Relaxed point defects in TiZn4Mg11S16 (Fmm2)

Each is one defect in a periodic cell, named by the atoms that it adds and removes. Nearby atoms may have rearranged, and its site needn't be the most stable one. Unless it was free, the lattice is the bulk crystal's, which may come from another functional.

One interstitial H atom (HMg11S16TiZn4, net moment 1 μB), relaxed in r2SCAN with the lattice free:
33
Lattice="-5.1546 -7.4381 0.0647 -10.3212 -7.3649 -7.3708 10.3231 7.4929 -7.5015" pbc="T T T"
S -5.139 -5.763 -13.171
Mg 2.556 1.945 -12.982
Mg -2.549 -1.84 -12.946
H -4.755 -4.303 -11.166
Zn 0.063 -3.355 -11.178
Mg -5.136 -7.323 -11.109
S -2.23 -3.693 -11.102
Mg -2.574 -1.874 -9.292
Mg 2.58 1.927 -9.347
Mg 7.729 5.613 -9.273
Mg -7.706 -5.554 -9.231
S 0.027 -1.791 -9.209
S -5.144 -5.723 -9.086
S -10.314 -9.232 -9.022
S -7.626 -7.458 -7.367
Mg -5.145 -3.719 -7.404
S -2.55 -3.735 -7.384
Ti 0.001 0.011 -7.408
S 2.497 -0.029 -7.396
Mg 5.178 3.687 -7.426
S -12.894 -11.162 -7.311
S -5.12 -5.645 -5.601
Mg -2.605 -1.827 -5.599
S 0.005 -1.822 -5.612
Mg 2.645 1.844 -5.575
S -10.286 -9.281 -5.49
Zn -5.136 -7.071 -3.707
S -2.705 -3.744 -3.656
Zn -0.328 -3.062 -3.652
S 2.518 -0.045 -3.698
S -7.639 -7.467 -3.631
S -5.126 -5.683 -1.778
Zn -5.196 -7.382 -0.084
